Relaxed surfaces of PbTe3 (P4/mmm)

Miller indices refer to the conventional cell with roughly a = 4.6 Å, c = 6.5 Å. A slab's termination, or an adsorbate's site, needn't be the most stable one. Unless it was free, the lattice is the bulk crystal's, which may come from another functional.

A (111) slab (6 Pb and 18 Te atoms), relaxed in r2SCAN+rVV10 with the first 8 atoms held:
24
Lattice="6.4116 0 0 3.2058 7.1953 0 0 0 30.2052" pbc="T T F"
Pb 3.206 4.339 12.95
Te 6.412 4.339 12.95
Te 3.206 0.027 14.385
Te 6.412 0.027 14.385
Te 3.206 2.91 15.82
Pb 6.412 2.91 15.82
Te 3.206 5.794 17.255
Te 6.412 5.794 17.255
Te 3.206 0.256 7.237
Pb 6.412 0.025 7.436
Te 3.206 2.898 8.51
Te 6.412 2.724 8.849
Pb 6.412 5.893 9.901
Te 3.206 5.648 10.013
Te 3.206 1.335 11.74
Te 6.412 1.496 11.762
Te 6.412 1.277 18.693
Pb 3.206 1.449 18.709
Te 3.206 4.416 20.041
Te 6.412 4.597 20.289
Pb 6.412 0.22 21.553
Te 3.206 0.278 21.702
Te 3.206 3.054 22.722
Te 6.412 3.155 22.708

A (111) slab (12 Pb and 36 Te atoms), relaxed in r2SCAN+rVV10 with the first 20 atoms held:
48
Lattice="6.4116 0 0 0 14.3906 0 0 0 31.6402" pbc="T T F"
Te 0 4.339 12.95
Pb 3.206 4.339 12.95
Pb 0 11.534 12.95
Te 3.206 11.534 12.95
Te 0 0.027 14.385
Te 3.206 0.027 14.385
Te 0 7.222 14.385
Te 3.206 7.222 14.385
Pb 0 2.91 15.82
Te 3.206 2.91 15.82
Te 0 10.106 15.82
Pb 3.206 10.106 15.82
Te 0 5.794 17.255
Te 3.206 5.794 17.255
Te 0 12.989 17.255
Te 3.206 12.989 17.255
Te 0 1.482 18.69
Pb 3.206 1.482 18.69
Pb 0 8.677 18.69
Te 3.206 8.677 18.69
Te 3.206 0.077 7.246
Pb 0 0.015 7.339
Te 0 10.191 8.659
Te 0 2.646 8.82
Te 3.206 2.707 8.913
Te 3.206 9.865 8.855
Pb 3.206 12.885 9.842
Te 3.206 5.511 10
Te 0 12.798 9.977
Pb 0 5.666 10.195
Te 3.206 8.742 11.506
Te 0 1.217 11.633
Te 3.206 1.339 11.629
Te 0 8.54 11.69
Te 3.206 4.476 19.95
Te 0 11.677 20.012
Te 3.206 11.799 20.007
Te 0 4.274 20.134
Pb 3.206 7.35 21.446
Te 0 7.505 21.641
Te 3.206 0.218 21.663
Pb 0 0.131 21.799
Te 0 10.309 22.727
Te 0 3.151 22.785
Te 3.206 10.37 22.82
Te 3.206 2.825 22.981
Pb 3.206 13.001 24.301
Te 0 12.939 24.394

A (001) slab (2 Pb and 6 Te atoms), relaxed in r2SCAN+rVV10 with the first 4 atoms held:
8
Lattice="4.5337 0 0 0 4.5337 0 0 0 24.0825" pbc="T T F"
Te 0 0 10.431
Te 2.267 2.267 10.431
Pb 0 0 13.652
Te 2.267 2.267 13.652
Te 2.267 2.267 7.175
Pb 0 0 7.273
Te 0 0 16.832
Te 2.267 2.267 16.896

A (110) slab (5 Pb and 15 Te atoms), relaxed in r2SCAN+rVV10 with the first 4 atoms held:
20
Lattice="6.4116 0 0 0 6.4417 0 0 0 27.2432" pbc="T T F"
Pb 0 0 13.622
Te 3.206 0 13.622
Te 0 3.221 13.622
Te 3.206 3.221 13.622
Te 3.206 0 7.139
Pb 0 0 7.318
Te 3.206 3.221 7.307
Te 0 3.221 7.454
Pb 3.206 0 10.321
Te 0 0 10.373
Te 0 3.221 10.46
Te 3.206 3.221 10.532
Te 3.206 3.221 16.711
Te 0 3.221 16.783
Te 0 0 16.87
Pb 3.206 0 16.922
Te 0 3.221 19.789
Pb 0 0 19.925
Te 3.206 3.221 19.937
Te 3.206 0 20.104

A (201) slab (14 Pb and 42 Te atoms), relaxed in r2SCAN+rVV10 with the first 20 atoms held:
56
Lattice="9.0674 0 0 0 13.6578 0 0 0 29.3882" pbc="T T F"
Pb 0 4.571 12.556
Pb 4.534 4.571 12.556
Te 2.267 11.4 12.556
Te 6.801 11.4 12.556
Te 2.267 0.781 13.625
Te 6.801 0.781 13.625
Te 0 7.61 13.625
Te 4.534 7.61 13.625
Te 2.267 3.819 14.694
Te 6.801 3.819 14.694
Pb 0 10.648 14.694
Pb 4.534 10.648 14.694
Te 0 0.028 15.763
Te 4.534 0.028 15.763
Te 2.267 6.857 15.763
Te 6.801 6.857 15.763
Pb 0 3.066 16.832
Pb 4.534 3.066 16.832
Te 2.267 9.895 16.832
Te 6.801 9.895 16.832
Te 2.377 8.25 7.17
Te 0.13 2.911 7.446
Te 2.386 13.101 8.164
Te 6.893 13.259 8.219
Pb 4.357 6.057 8.364
Pb 0.188 6.278 8.389
Te 2.346 2.136 8.903
Te 7.013 2.304 9.162
Te 4.197 8.917 9.329
Te 8.687 9.158 9.292
Pb 0.074 12.273 10.127
Pb 4.683 12.343 10.176
Te 2.268 5.339 10.4
Te 6.817 5.41 10.452
Te 6.779 8.729 11.302
Te 4.831 1.495 11.512
Te 2.319 8.555 11.639
Te 0.126 1.442 11.748
Te 4.659 6.196 17.64
Te 6.853 12.741 17.749
Te 0.298 6.143 17.876
Te 2.245 12.566 18.087
Te 2.283 2.228 18.936
Te 6.801 2.299 18.988
Pb 0.149 8.952 19.212
Pb 4.608 9.023 19.261
Te 4.153 12.137 20.096
Te 8.731 12.379 20.059
Te 2.48 5.334 20.227
Te 6.88 5.502 20.485
Pb 4.722 1.359 21
Pb 8.89 1.581 21.024
Te 2.359 8.036 21.169
Te 6.92 8.194 21.224
Te 4.663 4.727 21.942
Te 6.91 13.045 22.218

A (211) slab (14 Pb and 42 Te atoms), relaxed in r2SCAN+rVV10 with the first 20 atoms held:
56
Lattice="9.0887 0 0 -4.4806 15.0653 0 0 0 27.958" pbc="T T F"
Te 2.283 4.785 12.045
Te 6.827 4.785 12.045
Te 0.042 12.317 12.045
Te 4.587 12.317 12.045
Pb 0 2.729 13.012
Te 4.544 2.729 13.012
Te -2.24 10.261 13.012
Pb 2.304 10.261 13.012
Te 2.261 0.673 13.979
Te 6.806 0.673 13.979
Te 0.021 8.205 13.979
Te 4.566 8.205 13.979
Te 2.283 6.149 14.946
Pb 6.827 6.149 14.946
Pb 0.042 13.682 14.946
Te 4.587 13.682 14.946
Te 0 4.093 15.913
Te 4.544 4.093 15.913
Te -2.24 11.626 15.913
Te 2.304 11.626 15.913
Te 5.393 0.533 7.363
Pb -4.454 15.059 7.439
Te 2.392 13.206 8.026
Te 4.361 5.387 8.082
Te -2.362 13.006 8.201
Te 0.163 5.591 8.442
Te 2.228 3.713 8.728
Pb 6.74 3.527 9.111
Pb 0.044 11.034 9.242
Te 4.533 11.092 9.31
Te 4.583 1.355 9.925
Te 2.411 9.113 10.05
Te -0.189 1.262 10.191
Te -2.08 8.898 10.273
Pb 4.501 6.846 10.913
Pb -2.221 14.455 10.945
Te 0.059 6.826 11.108
Te 2.282 14.284 11.28
Te 6.849 2.126 16.678
Te -0.017 9.584 16.85
Pb 2.264 1.956 17.013
Pb 4.63 9.565 17.045
Te 2.123 7.512 17.685
Te 4.712 0.083 17.767
Te 6.72 7.297 17.908
Te 4.548 15.056 18.033
Te 4.598 5.318 18.648
Pb -0.001 5.376 18.716
Pb 2.391 12.884 18.847
Te -2.185 12.698 19.23
Te -0.121 10.82 19.516
Te 2.404 3.404 19.757
Te 6.739 3.205 19.932
Te 4.77 11.024 19.876
Pb 4.496 1.351 20.519
Te 8.219 0.812 20.595

A (210) slab (14 Pb and 42 Te atoms), relaxed in r2SCAN+rVV10 with the first 20 atoms held:
56
Lattice="10.1377 0 0 0 12.8834 0 0 0 28.6127" pbc="T T F"
Pb 6.083 0 12.279
Te 6.083 3.221 12.279
Pb 6.083 6.442 12.279
Te 6.083 9.663 12.279
Te 9.124 0 13.293
Te 9.124 3.221 13.293
Te 9.124 6.442 13.293
Te 9.124 9.663 13.293
Pb 2.028 0 14.306
Te 2.028 3.221 14.306
Pb 2.028 6.442 14.306
Te 2.028 9.663 14.306
Te 5.069 0 15.32
Te 5.069 3.221 15.32
Te 5.069 6.442 15.32
Te 5.069 9.663 15.32
Pb 8.11 0 16.334
Te 8.11 3.221 16.334
Pb 8.11 6.442 16.334
Te 8.11 9.663 16.334
Te 0.999 12.519 7.203
Te 0.835 9.79 7.536
Pb 3.886 0.125 8.287
Te 3.513 3.271 8.404
Pb 4.072 6.386 8.384
Te 4.24 9.721 8.549
Te 7.011 9.732 8.989
Te 6.983 6.522 9.168
Te 7.064 12.812 9.297
Te 7.082 3.203 9.603
Pb 10.04 12.876 10.183
Te 0.058 9.678 10.293
Te 9.994 3.223 10.385
Pb 10.033 6.453 10.383
Te 2.86 3.192 11.148
Te 3.05 0.101 11.236
Te 2.993 6.376 11.197
Te 3.265 9.716 11.344
Te 0.79 3.274 17.269
Te 1.005 6.543 17.377
Te 1.062 12.818 17.415
Te 1.195 9.634 17.465
Pb 4.159 0.011 18.23
Te 4.199 9.665 18.228
Te 3.997 3.237 18.32
Pb 4.153 6.434 18.429
Te 7.11 9.645 19.009
Te 7.128 6.37 19.316
Te 7.21 0.08 19.445
Te 7.182 3.29 19.624
Te 9.953 3.28 20.064
Te 0.542 9.713 20.209
Pb 10.12 12.828 20.229
Pb 0.169 6.567 20.326
Te 3.22 3.349 21.076
Te 3.056 6.077 21.41

A (102) slab (6 Pb and 18 Te atoms), relaxed in r2SCAN+rVV10 with the first 8 atoms held:
24
Lattice="4.5337 0 0 0 11.1226 0 0 0 28.8613" pbc="T T F"
Pb 0 3.731 12.461
Te 0 9.292 12.461
Te 2.267 1.883 13.774
Te 2.267 7.444 13.774
Pb 0 0.035 15.087
Te 0 5.596 15.087
Te 2.267 3.748 16.4
Te 2.267 9.309 16.4
Te 0 5.292 7.274
Pb 0 0.147 7.43
Te 2.267 3.598 8.363
Te 2.267 9.549 8.514
Pb 0 7.28 9.575
Te 0 1.983 9.769
Te 2.267 5.825 11.312
Te 2.267 0.018 11.425
Te 0 2.052 17.74
Pb 0 7.436 17.739
Te 2.267 5.557 19.064
Te 2.267 10.86 19.533
Pb 0 3.424 20.476
Te 0 9.036 20.59
Te 2.267 7.115 21.47
Te 2.267 1.558 21.622

A (114) slab (8 Pb and 24 Te atoms), relaxed in r2SCAN+rVV10 with the first 16 atoms held:
32
Lattice="6.4116 0 0 0 14.3503 0 0 0 24.4934" pbc="T T F"
Te 0 1.446 10.088
Te 3.206 1.446 10.088
Pb 0 8.621 10.088
Te 3.206 8.621 10.088
Te 0 5.756 11.527
Pb 3.206 5.756 11.527
Te 0 12.931 11.527
Te 3.206 12.931 11.527
Pb 0 2.892 12.966
Te 3.206 2.892 12.966
Te 0 10.067 12.966
Te 3.206 10.067 12.966
Te 0 0.027 14.405
Pb 3.206 0.027 14.405
Te 0 7.202 14.405
Te 3.206 7.202 14.405
Te 3.206 0.186 7.395
Te 0 6.892 7.404
Pb 0 14.221 7.377
Te 3.206 7.007 7.54
Te 0 11.335 8.174
Te 0 4.255 8.29
Te 3.206 4.318 8.601
Pb 3.206 11.707 8.604
Te 0 4.33 15.892
Pb 0 11.291 15.889
Te 3.206 4.393 16.203
Te 3.206 11.663 16.319
Te 0 1.641 16.953
Te 3.206 1.756 17.089
Te 0 8.462 17.098
Pb 3.206 8.777 17.117
